Relaxed structures: Fm-3m KCl(100) on I4/mcm KN3(001)

2 cells of KCl(100) on 1 of KN3(001), with [010] along [010]; the film is strained by −2.9% and −2.9% in the plane and +0.8% along its normal. The learned potential PET-MAD placed the film on the substrate, for up to three pairs of terminations. DFT then relaxed up to 6 Å on each side of the interface, with the rest of the substrate held and the rest of the film rigid, and the same atoms of each slab alone.

The interface (12 Cl, 24 K and 36 N atoms), relaxed in r2SCAN+rVV10:
72
Lattice="6.0584 0 0 0 6.0584 0 0 0 51.84" pbc="T T F"
N 0.84 2.202 6.702
N 0.008 3.033 6.693
N 5.23 3.86 6.688
K 6.056 0.003 8.114
K 3.036 3.035 8.117
N 5.229 2.196 9.829
N 6.057 3.029 9.825
N 0.827 3.861 9.825
N 3.033 0.002 9.918
N 2.201 0.833 9.914
N 3.862 5.228 9.908
K 0 0.005 11.63
K 3.028 3.033 11.632
N 3.029 0 13.374
N 3.865 0.836 13.374
N 0.836 2.193 13.374
N 0 3.029 13.374
N 5.223 3.865 13.374
N 2.193 5.223 13.374
K 0 0 15.101
K 3.029 3.029 15.101
N 3.029 0 16.828
N 2.193 0.836 16.828
N 5.223 2.193 16.828
N 0 3.029 16.828
N 0.836 3.865 16.828
N 3.865 5.223 16.828
K 0 0 18.554
K 3.029 3.029 18.554
N 3.029 0 20.281
N 3.865 0.836 20.281
N 0.836 2.193 20.281
N 0 3.029 20.281
N 5.223 3.865 20.281
N 2.193 5.223 20.281
K 6.058 0 22.03
K 3.03 3.029 22.03
N 5.226 2.194 23.749
N 6.057 3.027 23.74
N 0.829 3.86 23.738
N 2.198 0.829 23.769
N 3.86 5.223 23.773
N 3.029 6.055 23.77
K 3.021 3.025 25.531
K 0 6.054 25.535
N 3.033 0.001 26.849
N 3.861 0.832 26.846
N 2.204 5.228 26.847
Cl 1.471 1.58 29.377
Cl 4.602 4.511 29.387
K 4.517 1.499 29.517
K 1.555 4.592 29.524
K 1.506 1.543 32.572
Cl 4.535 1.517 32.606
K 4.562 4.546 32.575
Cl 1.533 4.572 32.61
Cl 1.516 1.529 35.727
K 4.546 1.529 35.727
K 1.516 4.558 35.727
Cl 4.546 4.558 35.727
K 1.516 1.529 38.87
Cl 4.546 1.529 38.87
Cl 1.516 4.558 38.87
K 4.546 4.558 38.87
Cl 1.524 1.535 42.013
K 4.555 1.535 42.012
K 1.526 4.564 42.012
Cl 4.553 4.564 42.013
K 1.52 1.534 45.127
K 4.549 4.563 45.127
Cl 4.549 1.534 45.152
Cl 1.52 4.563 45.152

The strained slab of Fm-3m KCl(100) alone (12 Cl and 12 K atoms), relaxed in r2SCAN+rVV10:
24
Lattice="6.0584 0 0 0 6.0584 0 0 0 28.8" pbc="T T F"
Cl 1.526 1.548 6.547
K 4.557 1.556 6.568
K 1.526 4.577 6.58
Cl 4.556 4.582 6.556
K 1.53 1.54 9.689
Cl 4.553 1.537 9.691
Cl 1.52 4.56 9.693
K 4.552 4.57 9.692
Cl 1.513 1.528 12.828
K 4.542 1.528 12.828
K 1.513 4.557 12.828
Cl 4.542 4.557 12.828
K 1.513 1.528 15.972
Cl 4.542 1.528 15.972
Cl 1.513 4.557 15.972
K 4.542 4.557 15.972
Cl 1.521 1.534 19.114
K 4.552 1.534 19.113
K 1.522 4.564 19.113
Cl 4.55 4.563 19.114
K 1.516 1.533 22.229
K 4.546 4.562 22.229
Cl 4.546 1.533 22.253
Cl 1.516 4.562 22.253
